Relaxed structures: Sn(100) on TaC(001) (rock salt structure)

The metal film is strained to fit the substrate, and the learned potential PET-MAD placed it. DFT then relaxed the substrate's upper half and the film's two nearest planes, with the rest of the film rigid.

The strained film alone (48 Sn atoms), relaxed in r2SCAN+rVV10:
48
Lattice="3.1496 9.4489 0 -9.4489 6.2993 0 0 0 29.5074" pbc="T T F"
Sn 0.024 5.91 15.137
Sn -5.213 7.489 15.135
Sn -2.095 8.235 15.142
Sn 1.069 9.069 15.139
Sn -7.391 9.791 15.142
Sn -4.227 10.623 15.14
Sn -1.108 11.368 15.136
Sn -6.332 12.957 15.149
Sn -1.067 2.741 15.153
Sn -6.29 4.333 15.153
Sn -3.166 5.08 15.153
Sn -8.403 6.665 15.155
Sn -1.093 2.693 18.079
Sn -6.327 4.257 18.081
Sn -3.133 5.157 18.081
Sn -0.028 5.831 18.079
Sn -8.371 6.722 18.079
Sn -5.274 7.434 18.078
Sn -2.075 8.297 18.085
Sn 1.025 9.002 18.074
Sn -7.341 9.862 18.076
Sn -4.241 10.563 18.083
Sn -1.041 11.426 18.078
Sn -6.282 13.035 18.081
Sn -0.928 3.131 21.061
Sn -6.177 4.705 21.061
Sn -3.29 4.706 21.061
Sn -8.539 6.28 21.061
Sn 0.122 6.28 21.061
Sn -5.127 7.855 21.061
Sn -2.24 7.855 21.061
Sn -7.489 9.43 21.061
Sn 1.172 9.43 21.061
Sn -4.077 11.005 21.061
Sn -1.19 11.005 21.061
Sn -6.44 12.58 21.061
Sn -1.19 2.343 23.994
Sn -3.027 5.493 23.994
Sn -0.14 5.493 23.994
Sn -8.277 7.068 23.994
Sn -5.39 7.068 23.994
Sn -1.978 8.643 23.994
Sn 0.91 8.643 23.994
Sn -7.227 10.217 23.994
Sn -4.34 10.217 23.994
Sn -0.928 11.792 23.994
Sn -6.177 13.367 23.994
Sn -3.29 13.367 23.994

The substrate's slab alone (44 C and 44 Ta atoms), relaxed in r2SCAN+rVV10:
88
Lattice="3.1496 9.4489 0 -9.4489 6.2993 0 0 0 29.5074" pbc="T T F"
C -1.576 1.574 5.5
C -4.726 4.724 5.5
C -1.576 4.723 5.5
C 1.574 4.723 5.5
C -7.875 7.873 5.5
C -4.726 7.873 5.5
C -1.576 7.873 5.5
C 1.574 7.873 5.5
C -4.726 11.023 5.5
C -1.576 11.023 5.5
C -4.726 14.173 5.5
Ta -3.15 3.149 5.703
Ta -0.001 3.149 5.703
Ta -6.3 6.298 5.703
Ta -3.15 6.298 5.703
Ta -0.001 6.298 5.703
Ta -6.3 9.448 5.703
Ta -3.15 9.448 5.703
Ta -0.001 9.448 5.703
Ta 3.149 9.448 5.703
Ta -6.3 12.598 5.703
Ta -3.15 12.598 5.703
C 0 0 7.799
Ta -1.575 1.575 7.799
C -3.15 3.15 7.799
C 0 3.15 7.799
Ta -4.724 4.724 7.799
Ta -1.575 4.724 7.799
Ta 1.575 4.724 7.799
C -6.299 6.299 7.799
C -3.15 6.299 7.799
C 0 6.299 7.799
Ta -7.874 7.874 7.799
Ta -4.724 7.874 7.799
Ta -1.575 7.874 7.799
Ta 1.575 7.874 7.799
C -6.299 9.449 7.799
C -3.15 9.449 7.799
C 0 9.449 7.799
Ta -4.724 11.024 7.799
Ta -1.575 11.024 7.799
C -6.299 12.599 7.799
C -3.15 12.599 7.799
Ta -4.724 14.173 7.799
Ta -0.001 0.001 9.936
Ta -3.15 3.151 9.936
Ta -0.001 3.151 9.936
Ta -6.3 6.3 9.936
Ta -3.15 6.3 9.936
Ta -0.001 6.3 9.936
Ta -6.3 9.45 9.936
Ta -3.15 9.45 9.936
Ta -0.001 9.45 9.936
Ta -6.3 12.6 9.936
Ta -3.15 12.6 9.936
C -1.575 1.576 10.064
C -4.725 4.726 10.064
C -1.575 4.726 10.064
C 1.574 4.726 10.064
C -7.875 7.875 10.064
C -4.725 7.875 10.064
C -1.575 7.875 10.064
C 1.574 7.875 10.064
C -4.725 11.025 10.064
C -1.575 11.025 10.064
C -4.725 14.175 10.064
Ta -1.575 1.576 12.107
Ta -4.725 4.725 12.107
Ta -1.575 4.726 12.107
Ta 1.574 4.726 12.107
Ta -7.875 7.875 12.107
Ta -4.725 7.875 12.107
Ta -1.575 7.875 12.107
Ta 1.574 7.875 12.107
Ta -4.725 11.025 12.107
Ta -1.575 11.025 12.107
Ta -4.725 14.175 12.107
C -0.001 0.001 12.296
C -3.15 3.151 12.296
C -0.001 3.151 12.296
C -6.3 6.3 12.296
C -3.15 6.3 12.296
C -0.001 6.3 12.296
C -6.3 9.45 12.296
C -3.15 9.45 12.296
C -0.001 9.45 12.296
C -6.3 12.6 12.296
C -3.15 12.6 12.296

The strained film alone (48 Sn atoms), relaxed in r2SCAN+rVV10:
48
Lattice="3.1496 9.4489 0 -9.4489 6.2993 0 0 0 29.5074" pbc="T T F"
Sn -1.077 2.731 14.579
Sn -6.327 4.306 14.579
Sn -3.182 5.112 14.579
Sn -0.027 5.881 14.579
Sn -8.432 6.687 14.579
Sn -5.277 7.456 14.579
Sn -2.132 8.262 14.579
Sn 1.023 9.031 14.579
Sn -7.382 9.837 14.579
Sn -4.227 10.605 14.579
Sn -1.083 11.412 14.579
Sn -6.332 12.986 14.579
Sn -1.113 2.67 17.51
Sn -6.362 4.245 17.51
Sn -3.144 5.169 17.509
Sn -0.063 5.82 17.51
Sn -8.394 6.744 17.509
Sn -5.312 7.395 17.51
Sn -2.094 8.319 17.509
Sn 0.987 8.97 17.51
Sn -7.344 9.894 17.509
Sn -4.262 10.544 17.51
Sn -1.044 11.469 17.509
Sn -6.294 13.043 17.509
Sn -0.95 3.132 20.489
Sn -6.2 4.707 20.489
Sn -3.312 4.707 20.489
Sn -8.562 6.282 20.489
Sn 0.1 6.282 20.489
Sn -5.15 7.857 20.489
Sn -2.262 7.857 20.489
Sn -7.512 9.432 20.489
Sn 1.15 9.432 20.489
Sn -4.1 11.006 20.489
Sn -1.213 11.007 20.489
Sn -6.462 12.581 20.489
Sn -1.213 2.345 23.423
Sn -3.05 5.495 23.423
Sn -0.163 5.495 23.423
Sn -8.299 7.069 23.423
Sn -5.412 7.069 23.423
Sn -2 8.644 23.423
Sn 0.887 8.644 23.423
Sn -7.25 10.219 23.423
Sn -4.362 10.219 23.423
Sn -0.95 11.794 23.423
Sn -6.2 13.369 23.423
Sn -3.312 13.369 23.423
